Relaxed surfaces of Pd4Bi (R-3m)

Miller indices refer to the conventional cell with roughly a = 5.7 Å, c = 35.3 Å. A slab's termination, or an adsorbate's site, needn't be the most stable one. Unless it was free, the lattice is the bulk crystal's, which may come from another functional.

A (0001) slab with H added as an adsorbate (Bi4HPd16), relaxed in r2SCAN with the first 12 atoms held:
21
Lattice="5.7337 0 0 -2.8669 4.9655 0 0 0 23.8679" pbc="T T F"
Bi 0 0 5.969
Pd -1.419 2.491 6.086
Pd 1.419 2.491 6.086
Pd 0 4.949 6.086
Pd 0 1.66 8.397
Bi 2.867 1.655 8.386
Pd -1.429 4.136 8.397
Pd 1.429 4.136 8.397
Pd 1.433 0.828 10.684
Pd 4.3 0.828 10.684
Pd 0 3.31 10.684
Pd 2.867 3.31 10.684
Bi 0 0 12.963
Pd -1.418 2.492 12.974
Pd 1.418 2.492 12.974
Pd 0 4.948 12.974
Pd 0 1.66 15.349
Bi 2.867 1.655 15.32
Pd -1.43 4.136 15.349
Pd 1.429 4.136 15.349
H 0 0 16.16

A (0001) slab with H added as an adsorbate (Bi4HPd16), relaxed in r2SCAN with the first 12 atoms held:
21
Lattice="5.7337 0 0 -2.8669 4.9655 0 0 0 23.8679" pbc="T T F"
Bi 0 0 5.969
Pd -1.419 2.491 6.086
Pd 1.419 2.491 6.086
Pd 0 4.949 6.086
Pd 0 1.66 8.397
Bi 2.867 1.655 8.386
Pd -1.429 4.136 8.397
Pd 1.429 4.136 8.397
Pd 1.433 0.828 10.684
Pd 4.3 0.828 10.684
Pd 0 3.31 10.684
Pd 2.867 3.31 10.684
Bi 5.733 0 12.964
Pd -1.426 2.487 12.975
Pd 1.424 2.487 12.975
Pd -0.001 4.955 12.975
Pd -0.002 1.626 15.351
Bi 2.864 1.654 15.382
Pd -1.459 4.15 15.351
Pd 1.456 4.151 15.351
H -0.001 3.31 15.924

A (0001) slab with S added as an adsorbate (Bi4Pd16S), relaxed in r2SCAN with the first 12 atoms held:
21
Lattice="5.7337 0 0 -2.8669 4.9655 0 0 0 23.8679" pbc="T T F"
Bi 0 0 5.969
Pd -1.419 2.491 6.086
Pd 1.419 2.491 6.086
Pd 0 4.949 6.086
Pd 0 1.66 8.397
Bi 2.867 1.655 8.386
Pd -1.429 4.136 8.397
Pd 1.429 4.136 8.397
Pd 1.433 0.828 10.684
Pd 4.3 0.828 10.684
Pd 0 3.31 10.684
Pd 2.867 3.31 10.684
Bi 0 0 12.981
Pd -1.413 2.495 12.969
Pd 1.413 2.495 12.969
Pd 0 4.942 12.969
Bi 2.867 1.655 15.307
Pd 0 1.695 15.373
Pd -1.399 4.118 15.373
Pd 1.399 4.118 15.373
S 0 0 16.979

A (0001) slab with S added as an adsorbate (Bi4Pd16S), relaxed in r2SCAN with the first 12 atoms held:
21
Lattice="5.7337 0 0 -2.8669 4.9655 0 0 0 23.8679" pbc="T T F"
Bi 0 0 5.969
Pd -1.419 2.491 6.086
Pd 1.419 2.491 6.086
Pd 0 4.949 6.086
Pd 0 1.66 8.397
Bi 2.867 1.655 8.386
Pd -1.429 4.136 8.397
Pd 1.429 4.136 8.397
Pd 1.433 0.828 10.684
Pd 4.3 0.828 10.684
Pd 0 3.31 10.684
Pd 2.867 3.31 10.684
Bi -0.001 0 12.892
Pd -1.42 2.49 12.982
Pd 1.421 2.49 12.982
Pd 0 4.95 12.982
Pd -0.001 1.629 15.298
Pd -1.458 4.152 15.294
Pd 1.455 4.152 15.298
Bi 2.867 1.655 15.356
S -0.001 3.311 16.881
